Relaxed structures from a DFT study of these cases:
- an O vacancy near the interface of amorphous Al2O3 on amorphous InGa3Zn2O8
- an O vacancy with added 2 H near the interface of amorphous Al2O3 on amorphous InGa3Zn2O8

They can include metastable forms and reference structures, such as a clean host or a free molecule. Learned potentials proposed many of the starting structures, and made any amorphous part.

A periodic cell (Al52Ga30H2In10O157Zn20, charge +2), relaxed in r2SCAN:
271
Lattice="11 0 0 0 11 0 0 0 25.3497" pbc="T T T"
Ga 8.383 3.887 0.172
O 7.851 9.374 0.236
O 0.256 9.837 0.32
In 2.56 3.885 0.375
Zn 7.393 0.286 0.665
Zn 3.629 0.65 0.651
O 5.663 7.179 0.799
Ga 5.576 5.196 0.967
O 8.917 5.522 1.045
Ga 3.513 7.308 0.982
O 1.487 7.568 1.046
Ga 9.54 9.175 0.997
O 3.72 5.441 1.129
In 10.918 6.138 1.083
O 5.769 3.166 1.201
O 2.929 2.253 1.64
O 9.025 2.881 1.582
Zn 10.968 2.881 1.611
O 3.244 10.033 1.642
O 0.272 0.963 1.736
Zn 1.411 10.312 2.004
O 6.202 0.334 2.197
O 8.915 10.593 2.154
O 0.731 4.516 2.315
O 9.881 7.795 2.265
Ga 6.039 2.089 2.625
O 6.028 5.488 2.806
Zn 8.299 6.374 2.753
H 1.378 7.225 2.75
O 3.902 7.787 2.779
Ga 10.145 0.452 3.235
O 7.282 7.991 3.161
Zn 8.749 3.631 3.304
Ga 5.629 7.277 3.295
Ga 2.86 1.994 3.441
Ga 3.808 9.754 3.384
In 7.247 10.025 3.502
O 0.292 9.946 3.625
O 1.085 6.979 3.668
O 2.752 0.266 3.94
O 7.282 2.446 3.926
O 4.644 2.519 3.871
Zn 4.81 4.564 3.933
Ga 10.636 8.205 3.912
Ga 1.328 4.674 4.018
O 9.959 1.984 4.282
O 8.719 5.232 4.289
O 5.372 9.742 4.356
O 1.773 2.89 4.571
O 3.078 5.181 4.604
Zn 2.929 7.103 4.565
O 8.705 10.731 4.891
O 5.079 7.201 5.136
O 2.947 8.938 5.058
Zn 1.599 10.364 5.152
Ga 8.265 1.55 5.251
Ga 5.462 2.426 5.595
O 5.893 4.241 5.632
O 10.02 7.996 5.576
O 0.526 4.768 5.703
Zn 10.626 3.012 5.926
Ga 4.654 8.897 5.981
O 6.623 1.103 6.101
In 7.809 4.997 6.205
O 8.711 2.876 6.536
Zn 4.836 5.864 6.456
In 2.415 3.876 6.551
Zn 10.751 6.361 6.605
O 4.003 2.438 6.726
In 9.12 9.581 6.69
O 0.527 10.322 6.688
O 4.538 10.487 6.984
O 7.067 9.157 7.122
O 1.407 7.092 7.324
O 0.913 2.522 7.432
O 9.241 5.663 7.47
Ga 6.317 10.806 7.48
O 3.603 5.125 7.717
O 6.346 6.001 7.655
Ga 0.875 8.752 7.744
Zn 1.442 0.622 7.787
O 4.244 8.065 7.776
O 8.797 0.226 8.108
Ga 4.414 1.947 8.448
O 10.124 8.758 8.397
In 8.036 2.246 8.541
O 6.115 1.244 8.698
Zn 2.882 6.724 8.703
Ga 3.851 9.812 8.654
In 6.198 7.835 8.769
O 3.119 0.758 8.871
O 2.026 9.534 8.887
Ga 5.494 4.845 9.002
Ga 0.378 2.773 9.24
O 7.155 4.033 9.158
Zn 8.799 5.162 9.277
O 5.558 9.791 9.512
O 9.661 3.242 9.551
O 4.489 3.331 9.645
O 0.258 0.886 9.666
O 1.632 3.984 9.815
Ga 9.578 10.982 9.817
Ga 9.529 7.923 9.915
O 4.87 6.328 9.956
O 7.805 7.321 9.951
Zn 1.926 0.062 10.372
O 10.096 6.25 10.365
Zn 6.292 0.297 10.578
O 8.204 1.054 10.57
O 2.109 6.951 10.584
Ga 3.086 3.362 10.834
O 9.826 9.499 10.953
In 0.768 5.417 11.205
O 3.052 9.811 11.275
O 2.446 1.756 11.493
In 9.167 2.632 11.7
Zn 7.869 6.332 11.741
Ga 4.46 6.377 11.772
Ga 2.222 8.311 11.868
O 3.55 4.689 12.039
O 5.31 1.052 12.057
O 0.02 3.549 12.053
O 8.215 4.485 12.145
O 6.102 6.927 12.396
Zn 3.688 0.16 12.534
O 10.293 1.058 12.791
Ga 1.071 1.548 12.778
Ga 9.879 9.135 12.827
O 8.521 7.874 12.931
O 3.503 7.484 12.962
O 0.652 8.348 12.963
O 0.692 5.657 13.299
Ga 6.192 1.878 13.41
O 1.97 0.043 13.471
Ga 6.762 8.259 13.536
O 8.04 2.121 13.619
O 5.997 3.69 13.667
Al 0.162 4.075 13.835
Zn 4.114 4.136 13.772
Al 7.836 4.108 13.833
O 6.572 10.052 13.768
O 1.372 2.791 14.04
Al 0.738 7.09 14.262
O 9.729 10.038 14.422
Ga 9.453 0.953 14.576
O 9.549 4.036 14.588
O 7.515 5.618 14.795
Al 3.767 7.513 14.808
O 4.221 5.714 15.007
O 5.53 1.371 15.115
O 5.793 7.622 15.085
O 3.403 9.316 15.077
Al 2.027 10.473 15.12
O 2.117 6.834 15.273
O 10.359 7.295 15.303
Al 6.492 10.852 15.31
O 3.316 3.441 15.513
Al 5.894 5.793 15.624
Al 8.811 6.496 15.72
Al 1.507 2.51 15.815
O 8.089 0.376 15.908
O 10.571 1.913 15.884
O 0.841 4.3 15.888
Al 2.55 5.147 15.851
Al 9.977 9.002 15.92
O 2.326 0.947 16.032
O 0.708 9.652 16.032
O 8.302 8.22 16.079
Al 4.824 2.709 16.164
Al 9.881 3.591 16.382
O 5.865 4.13 16.485
O 5.777 9.814 16.521
Al 6.629 8.218 16.723
Al 4.106 9.369 16.723
O 8.18 2.886 16.947
O 9.069 5.205 16.939
O 4.113 7.655 17.006
O 6.748 6.374 17.182
Al 7.397 4.433 17.357
Al 8.058 1.225 17.466
O 2.646 5.314 17.597
O 4.379 1.944 17.652
O 2.955 10.192 17.654
O 1.624 2.565 17.765
Al 1.197 9.617 17.766
Al 2.756 1.02 17.901
Al 2.947 6.982 18.138
O 10.279 9.117 18.13
O 10.412 3.488 18.232
O 6.625 0.636 18.329
Al 1.29 4.338 18.345
O 1.484 7.958 18.262
O 9.445 0.824 18.495
Al 0.013 1.808 18.533
O 6.943 8.546 18.45
O 0.984 0.21 18.586
O 0.231 5.726 18.702
Al 7.349 6.848 18.92
Al 9.561 5.067 19.011
Al 10.848 7.448 19.007
O 7.618 4.759 19.093
O 9.089 6.872 19.118
Al 5.206 1.558 19.19
Al 6.465 10.071 19.334
Al 9.535 10.247 19.345
O 3.474 0.937 19.668
O 4.826 9.345 19.651
O 3.575 6.79 19.76
O 2.047 4.205 20.042
O 6.041 2.897 20.127
O 6.07 6.436 20.084
O 8.028 10.064 20.227
O 0.561 1.892 20.258
Al 1.073 0.143 20.473
Al 6.235 4.693 20.496
O 5.771 0.44 20.615
Al 4.994 7.815 20.608
O 2.199 9.74 20.634
O 0.263 7.527 20.745
Al 3.883 10.474 20.668
O 9.812 4.77 20.794
Al 3.053 5.482 20.797
O 10.522 10.318 20.778
Al 1.451 3.014 21.215
O 4.48 4.601 21.401
Al 6.624 1.778 21.45
Al 0.156 5.843 21.621
Al 1.836 8.129 21.555
O 6.316 8.522 21.668
O 8.323 2.242 21.934
O 1.931 6.247 21.909
O 3.694 8.175 21.887
Al 7.673 9.53 21.875
O 7.26 4.827 22.03
Al 8.859 4.005 22.075
O 1.079 0.383 22.291
O 2.795 2.399 22.254
O 0.577 3.985 22.354
O 4.005 10.897 22.508
Al 4.23 3.361 22.638
Al 10.718 10.146 22.58
O 9.18 9.058 22.718
O 7.185 0.057 22.849
O 5.72 2.418 22.84
Al 2.562 0.785 23.046
O 10.169 6.153 23.045
O 0.916 8.817 23.152
Al 6.665 5.736 23.437
Al 4.393 7.931 23.446
Al 8.491 1.272 23.452
O 5.1 6.374 23.524
Al 5.473 10.786 23.522
Al 9.317 7.517 23.565
O 10.005 0.426 23.879
O 9.309 3.764 23.855
Al 0.079 3.978 23.992
O 7.671 7.083 24.037
O 5.53 9.144 24.162
O 4.122 3.45 24.403
O 2.117 0.457 24.708
O 3.139 8.141 24.685
Al 5.779 2.595 24.755
O 6.702 4.541 24.818
O 5.218 0.842 24.92
O 7.598 1.905 24.857
Al 1.432 8.624 24.861
O 0.517 2.568 25.016
O 0.997 5.093 24.981
H 10.004 7.831 25.092
Al 6.676 8.16 25.083
Al 0.377 0.751 25.152

A periodic cell (Al52Ga30H2In10O157Zn20, charge +2), relaxed in r2SCAN:
271
Lattice="11 0 0 0 11 0 0 0 25.3497" pbc="T T T"
Ga 8.399 4.039 0.212
O 7.687 9.433 0.292
In 2.513 3.983 0.397
O 10.669 9.798 0.359
Zn 7.158 0.365 0.704
Zn 3.516 0.742 0.672
O 5.61 7.151 0.66
Ga 5.549 5.224 1.007
Ga 3.564 7.345 0.99
O 1.489 7.791 0.956
O 9.041 5.611 1.14
O 5.688 3.24 1.205
O 3.686 5.467 1.215
Ga 9.178 9.261 1.32
In 0.032 6.34 1.488
Zn 1.275 9.722 1.5
O 0.233 1.198 1.629
O 8.902 2.98 1.624
O 3.125 10.124 1.623
O 2.933 2.343 1.651
Zn 10.804 3.093 1.809
O 6.004 0.399 2.269
O 0.9 4.553 2.277
O 8.721 10.789 2.283
O 9.757 7.885 2.394
Ga 5.915 2.173 2.647
O 3.903 7.883 2.737
O 6.01 5.627 2.83
Zn 8.216 6.468 2.814
Ga 10.23 0.533 3.066
O 7.207 8.157 3.088
Zn 8.568 3.751 3.33
Ga 2.772 2.098 3.44
Ga 5.59 7.421 3.407
Ga 3.692 9.908 3.361
O 0.297 9.962 3.433
In 7.106 10.18 3.646
O 0.854 6.802 3.674
O 7.212 2.483 3.918
O 4.561 2.668 3.883
Zn 4.749 4.697 3.936
Ga 10.692 8.232 3.99
O 2.8 0.414 4.067
Ga 1.26 4.856 4.083
O 9.947 1.968 4.234
O 8.642 5.32 4.338
Zn 2.72 7.189 4.268
O 5.23 9.739 4.374
O 1.692 3.006 4.573
O 3.043 5.302 4.652
O 2.777 8.964 4.969
Zn 1.479 10.472 5.041
O 8.598 10.755 5.001
Ga 8.251 1.588 5.218
O 5.02 7.275 5.176
Ga 5.399 2.518 5.586
O 5.851 4.319 5.633
O 10.045 8.093 5.654
O 0.468 4.78 5.792
Zn 10.646 2.973 5.872
O 6.541 1.156 6.03
Ga 4.412 8.902 5.98
In 7.748 5.039 6.275
Zn 4.737 5.918 6.444
O 8.696 2.909 6.494
In 2.365 3.913 6.577
Zn 10.704 6.393 6.617
O 0.506 10.377 6.645
In 9.09 9.653 6.738
O 3.971 2.49 6.755
O 4.426 10.495 6.985
O 7.051 9.235 7.205
Ga 6.211 10.851 7.348
O 0.895 2.507 7.438
O 1.328 7.121 7.403
O 9.167 5.784 7.505
O 6.268 6.082 7.643
Ga 0.824 8.807 7.709
Zn 1.48 0.622 7.776
O 3.577 5.143 7.757
O 4.142 8.101 7.795
O 8.885 0.32 8.103
Ga 4.415 1.981 8.466
In 8.023 2.244 8.503
O 10.102 8.879 8.467
O 6.101 1.214 8.658
Zn 2.832 6.76 8.701
Ga 3.801 9.845 8.707
In 6.155 7.889 8.772
O 1.955 9.645 8.846
O 3.12 0.811 8.927
O 7.114 4.052 9.013
Ga 5.437 4.888 8.955
Ga 0.348 2.782 9.233
Zn 8.771 5.159 9.273
O 9.624 3.265 9.533
O 5.458 9.764 9.599
O 0.236 0.935 9.744
O 4.505 3.356 9.67
O 1.618 3.998 9.798
Ga 9.595 10.967 9.808
Ga 9.489 7.95 9.923
O 4.856 6.356 9.964
O 7.761 7.375 9.977
Zn 1.884 0.109 10.393
O 10.029 6.266 10.399
Zn 6.297 0.266 10.543
O 8.191 1.027 10.569
O 2.055 6.991 10.569
Ga 3.077 3.394 10.825
O 9.815 9.507 10.998
In 0.747 5.45 11.156
O 3.002 9.831 11.258
O 2.466 1.804 11.541
In 9.147 2.587 11.673
Zn 7.898 6.32 11.731
Ga 4.495 6.374 11.774
Ga 2.213 8.32 11.867
O 5.34 1.039 12.043
O 0.002 3.543 11.965
O 3.543 4.712 12.044
O 8.236 4.46 12.152
O 6.131 6.879 12.435
Zn 3.705 0.178 12.482
O 10.323 1.095 12.838
Ga 1.104 1.575 12.822
O 3.52 7.492 12.938
Ga 9.889 9.114 12.851
O 8.553 7.829 12.967
O 0.673 8.346 12.996
O 0.653 5.655 13.279
Ga 6.207 1.855 13.405
O 2.015 0.075 13.476
O 8.053 2.115 13.633
Ga 6.796 8.23 13.551
O 6.003 3.666 13.668
Al 0.077 4.065 13.676
Zn 4.127 4.127 13.757
Al 7.839 4.081 13.835
O 6.604 10.026 13.766
O 1.308 2.873 14.083
Al 0.755 7.07 14.273
O 9.741 10.02 14.445
Ga 9.478 0.933 14.594
O 9.583 4.037 14.608
O 7.531 5.585 14.806
Al 3.793 7.493 14.766
O 4.249 5.7 15.002
O 5.55 1.345 15.114
O 5.802 7.607 15.093
O 3.441 9.286 15.073
Al 2.081 10.468 15.104
O 2.15 6.791 15.264
O 10.393 7.266 15.337
Al 6.521 10.829 15.303
O 3.337 3.423 15.507
Al 5.913 5.784 15.627
Al 8.835 6.469 15.71
Al 1.507 2.501 15.845
O 8.105 0.364 15.914
O 10.593 1.895 15.907
Al 2.62 5.129 15.889
O 2.361 0.947 16.021
Al 10.003 8.978 15.951
O 0.761 9.638 15.981
O 8.311 8.185 16.054
Al 4.847 2.685 16.157
O 0.919 4.271 16.174
Al 9.899 3.558 16.402
O 5.873 4.116 16.483
O 5.821 9.798 16.527
Al 6.66 8.2 16.737
Al 4.155 9.344 16.712
O 9.076 5.176 16.946
O 8.183 2.862 16.952
O 4.172 7.648 17.064
O 6.763 6.36 17.188
Al 7.402 4.412 17.349
Al 8.074 1.203 17.474
O 2.754 5.307 17.642
O 3.003 10.18 17.628
O 4.428 1.925 17.66
Al 1.252 9.608 17.697
O 1.654 2.494 17.817
Al 2.805 1.002 17.896
O 10.256 9.07 17.976
Al 2.968 6.988 18.146
Al 1.268 4.321 18.183
O 1.492 7.951 18.196
O 10.404 3.43 18.252
O 6.664 0.595 18.367
O 9.479 0.78 18.47
Al 0.043 1.767 18.548
O 7.019 8.532 18.47
O 1.014 0.162 18.558
O 0.219 5.706 18.582
Al 7.368 6.809 18.921
Al 10.866 7.409 18.911
Al 9.573 5.034 18.971
O 7.625 4.754 19.085
O 9.112 6.853 19.137
Al 5.252 1.515 19.201
Al 9.555 10.177 19.242
Al 6.533 10.041 19.385
O 3.525 0.89 19.668
O 4.896 9.316 19.665
O 3.417 6.865 19.85
O 1.925 4.199 20.012
O 6.018 6.383 20.029
O 6.123 2.843 20.124
O 0.55 1.78 20.307
O 8.117 10.108 20.254
Al 1.125 0.045 20.413
Al 6.254 4.644 20.485
O 0.4 7.407 20.632
Al 5.117 7.814 20.642
O 2.283 9.663 20.569
O 10.651 10.046 20.583
O 5.806 0.399 20.675
O 9.848 4.712 20.744
Al 3.063 5.372 20.726
Al 3.943 10.441 20.689
Al 1.373 3.004 21.209
O 4.465 4.469 21.296
Al 2.086 7.934 21.307
Al 6.653 1.761 21.488
Al 0.235 5.762 21.482
O 6.497 8.492 21.608
O 2.023 6.131 21.93
O 3.827 8.206 21.864
Al 7.786 9.56 21.907
O 8.342 2.227 22.017
O 7.317 4.797 21.988
Al 8.909 3.967 22.067
O 2.712 2.34 22.217
O 1.031 0.107 22.288
Al 10.976 9.642 22.287
O 0.551 3.995 22.38
O 3.963 10.898 22.535
Al 4.171 3.3 22.611
O 9.324 9.026 22.736
O 5.677 2.384 22.84
O 7.231 0.026 22.936
Al 2.467 0.732 23.028
O 10.264 6.104 22.96
O 1.06 8.434 23.013
O 5.225 6.307 23.242
Al 6.776 5.709 23.413
Al 4.46 7.809 23.404
Al 5.446 10.79 23.537
Al 8.476 1.33 23.587
Al 9.425 7.463 23.627
O 9.288 3.937 23.89
Al 0.008 4.534 23.947
O 7.745 7.098 24.041
O 5.486 9.108 24.107
O 10.009 0.836 24.244
O 4.076 3.499 24.371
Al 1.434 7.44 24.46
O 3.18 7.667 24.56
O 1.996 0.791 24.704
Al 5.719 2.627 24.767
O 5.164 0.837 24.947
O 7.482 1.972 24.899
O 6.717 4.617 24.859
O 1.056 5.684 24.867
H 10.298 7.628 24.985
Al 6.659 8.161 25.04
O 0.584 3.187 25.114
H 10.327 10.491 25.075
Al 0.405 1.399 25.179

A periodic cell (Al52Ga30H2In10O157Zn20), relaxed in r2SCAN:
271
Lattice="11 0 0 0 11 0 0 0 25.3497" pbc="T T T"
Ga 8.443 3.981 0.166
O 7.904 9.399 0.202
O 0.234 9.859 0.343
In 2.583 3.89 0.434
Zn 7.548 0.325 0.723
Zn 3.679 0.606 0.683
O 5.699 7.182 0.701
Ga 3.711 7.356 0.887
Ga 5.606 5.172 0.964
O 9.003 5.57 1.027
O 1.599 7.66 0.962
Ga 9.578 9.144 0.985
O 3.759 5.484 1.064
O 5.75 3.167 1.181
In 0.047 6.111 1.238
O 9.05 2.906 1.522
O 2.935 2.18 1.621
Zn 10.983 2.859 1.645
O 3.198 9.984 1.61
O 0.214 0.965 1.743
H 1.461 8.042 1.839
O 6.184 0.326 2.127
O 8.921 10.587 2.137
Zn 1.483 10.579 2.193
O 0.898 4.412 2.274
O 9.964 7.791 2.25
Ga 6.031 2.077 2.607
Zn 8.362 6.406 2.735
O 3.994 7.803 2.714
O 6.044 5.488 2.781
O 7.303 8.013 3.073
Ga 10.098 0.379 3.334
Zn 8.784 3.621 3.288
Ga 5.686 7.26 3.341
Ga 3.839 9.743 3.353
Ga 2.853 2.044 3.459
In 7.241 10.039 3.488
O 1.019 6.758 3.637
O 0.3 9.892 3.657
O 2.697 0.266 3.86
O 7.314 2.436 3.852
O 4.649 2.504 3.86
Zn 4.822 4.566 3.932
Ga 10.742 8.075 3.944
Ga 1.31 4.802 4.043
O 8.742 5.246 4.249
O 9.971 2.007 4.258
Zn 2.845 7.113 4.319
O 5.374 9.778 4.35
O 1.777 2.949 4.576
O 3.125 5.216 4.626
O 8.735 10.764 4.848
O 2.963 8.911 4.973
O 5.155 7.217 5.134
Ga 8.261 1.589 5.237
Zn 1.619 10.322 5.172
Ga 5.43 2.431 5.613
O 5.899 4.23 5.61
O 10.059 7.995 5.61
O 0.525 4.768 5.753
Zn 10.642 3.005 5.912
O 6.614 1.099 6.046
Ga 4.644 8.87 5.964
In 7.823 5.03 6.181
Zn 4.822 5.862 6.417
O 8.695 2.917 6.513
In 2.41 3.899 6.566
Zn 10.765 6.356 6.634
O 3.973 2.412 6.736
In 9.136 9.585 6.673
O 0.593 10.304 6.739
O 4.538 10.469 6.968
O 7.079 9.151 7.115
O 0.899 2.533 7.444
Ga 6.333 10.811 7.423
O 9.215 5.725 7.488
O 1.358 7.072 7.494
O 6.347 5.994 7.626
O 3.658 5.106 7.745
O 4.247 8.052 7.737
Zn 1.471 0.676 7.753
Ga 0.87 8.762 7.84
O 8.778 0.261 8.05
Ga 4.404 1.921 8.458
In 8.015 2.264 8.516
O 10.11 8.902 8.504
Ga 3.865 9.79 8.645
O 6.106 1.209 8.679
Zn 2.932 6.735 8.707
In 6.218 7.819 8.745
O 3.113 0.718 8.883
Ga 5.462 4.833 8.96
O 2.074 9.436 9.003
Ga 0.356 2.767 9.247
O 7.13 4.035 9.199
Zn 8.783 5.176 9.272
O 9.636 3.249 9.548
O 5.533 9.735 9.552
O 0.246 0.873 9.682
O 4.492 3.296 9.666
Ga 9.577 10.92 9.747
O 1.639 3.973 9.811
O 4.876 6.33 9.93
O 7.813 7.27 9.967
Ga 9.524 7.92 9.954
O 10.159 6.261 10.338
Zn 1.899 0.024 10.366
Zn 6.295 0.262 10.56
O 8.202 1.006 10.553
O 2.28 6.929 10.707
Ga 3.087 3.347 10.835
O 9.787 9.489 11.014
In 0.824 5.436 11.166
O 3.028 9.849 11.37
O 2.442 1.764 11.541
In 9.121 2.597 11.652
Zn 7.773 6.298 11.739
Ga 4.338 6.422 11.714
Ga 2.219 8.352 11.949
O 0 3.526 11.97
O 3.514 4.69 12.045
O 5.322 1.059 12.054
O 8.238 4.482 12.184
O 6.018 6.924 12.386
Zn 3.669 0.231 12.546
Ga 1.062 1.579 12.813
O 10.28 1.109 12.853
Ga 9.832 9.099 12.854
O 3.483 7.497 13.039
O 8.477 7.828 12.976
O 0.633 8.34 13.01
O 0.654 5.643 13.29
Ga 6.184 1.884 13.41
O 1.952 0.092 13.525
Ga 6.708 8.241 13.518
O 8.027 2.134 13.649
O 5.99 3.694 13.698
Al 0.055 4.059 13.673
Zn 4.119 4.175 13.763
O 6.56 10.036 13.78
Al 7.835 4.089 13.856
O 1.276 2.864 14.094
Al 0.732 7.06 14.274
O 9.718 10.027 14.443
Ga 9.452 0.954 14.597
O 9.569 4.048 14.619
O 7.513 5.597 14.821
Al 3.754 7.507 14.857
O 4.218 5.709 15.048
O 5.521 1.365 15.12
O 5.795 7.611 15.106
O 3.383 9.318 15.113
Al 2.015 10.482 15.148
O 2.099 6.795 15.303
O 10.36 7.283 15.321
Al 6.487 10.849 15.31
O 3.305 3.433 15.508
Al 5.894 5.783 15.64
Al 8.81 6.489 15.725
O 8.081 0.375 15.914
O 10.565 1.907 15.934
Al 1.472 2.514 15.856
Al 2.57 5.127 15.894
Al 9.979 8.991 15.929
O 2.315 0.958 16.056
O 8.309 8.208 16.109
O 0.7 9.654 16.058
Al 4.816 2.706 16.162
O 0.872 4.283 16.171
Al 9.903 3.599 16.413
O 5.859 4.121 16.505
O 5.778 9.813 16.53
Al 6.629 8.212 16.728
Al 4.105 9.384 16.744
O 8.178 2.887 16.948
O 9.067 5.206 16.955
O 4.108 7.667 17.01
O 6.741 6.366 17.199
Al 7.398 4.428 17.366
Al 8.059 1.228 17.468
O 2.718 5.314 17.635
O 4.38 1.942 17.656
O 2.949 10.201 17.674
O 1.623 2.527 17.822
Al 1.194 9.616 17.788
Al 2.753 1.027 17.92
O 10.281 9.104 18.148
Al 1.272 4.346 18.25
Al 2.957 6.985 18.15
O 6.627 0.633 18.326
O 10.382 3.475 18.267
O 1.495 7.958 18.277
O 9.437 0.819 18.503
O 6.94 8.537 18.459
O 0.964 0.198 18.609
Al 0.007 1.809 18.554
O 0.229 5.734 18.673
Al 7.356 6.839 18.928
Al 9.571 5.06 19.018
Al 10.852 7.443 19.016
O 7.622 4.758 19.102
O 9.092 6.867 19.142
Al 5.212 1.557 19.193
Al 6.467 10.071 19.336
Al 9.541 10.245 19.347
O 4.82 9.348 19.623
O 3.479 0.941 19.678
O 3.593 6.794 19.766
O 2.024 4.216 20.027
O 6.061 2.89 20.121
O 6.078 6.431 20.095
O 8.034 10.056 20.221
O 0.549 1.896 20.276
Al 1.063 0.154 20.483
Al 6.245 4.685 20.505
O 5.78 0.436 20.607
Al 4.996 7.815 20.585
O 2.187 9.754 20.628
O 0.274 7.527 20.75
Al 3.875 10.461 20.658
O 9.85 4.752 20.785
Al 3.049 5.474 20.781
O 10.515 10.328 20.786
Al 1.457 3.023 21.209
Al 6.649 1.771 21.448
O 4.475 4.578 21.378
Al 0.175 5.836 21.63
Al 1.837 8.144 21.567
O 6.309 8.545 21.644
O 8.341 2.268 21.93
O 1.949 6.259 21.907
O 3.702 8.217 21.853
Al 7.684 9.531 21.874
O 7.284 4.83 22.031
Al 8.899 4.034 22.093
O 1.066 0.417 22.292
O 2.794 2.384 22.275
O 0.611 3.998 22.371
O 4.007 10.889 22.487
Al 4.231 3.36 22.64
Al 10.709 10.161 22.58
O 9.19 9.058 22.711
O 7.197 0.087 22.804
O 5.726 2.422 22.822
Al 2.562 0.754 23.046
O 10.111 6.134 22.993
O 0.961 8.888 23.133
Al 6.682 5.756 23.425
O 5.115 6.39 23.427
Al 4.465 7.971 23.381
Al 8.5 1.304 23.451
Al 5.491 10.823 23.491
Al 9.352 7.524 23.588
O 9.995 0.43 23.878
O 9.365 3.707 23.864
Al 0.142 3.908 24.02
O 7.685 7.104 24.008
O 5.595 9.179 24.12
O 4.135 3.48 24.398
O 3.225 8.22 24.635
O 2.091 0.11 24.668
Al 5.78 2.591 24.749
O 7.568 1.876 24.844
O 6.743 4.563 24.809
Al 1.661 9.091 24.79
O 5.132 0.875 24.852
O 0.65 2.472 24.971
O 0.984 5.07 25.018
H 10.009 7.841 25.081
Al 6.735 8.204 25.057
Al 0.34 0.692 25.188
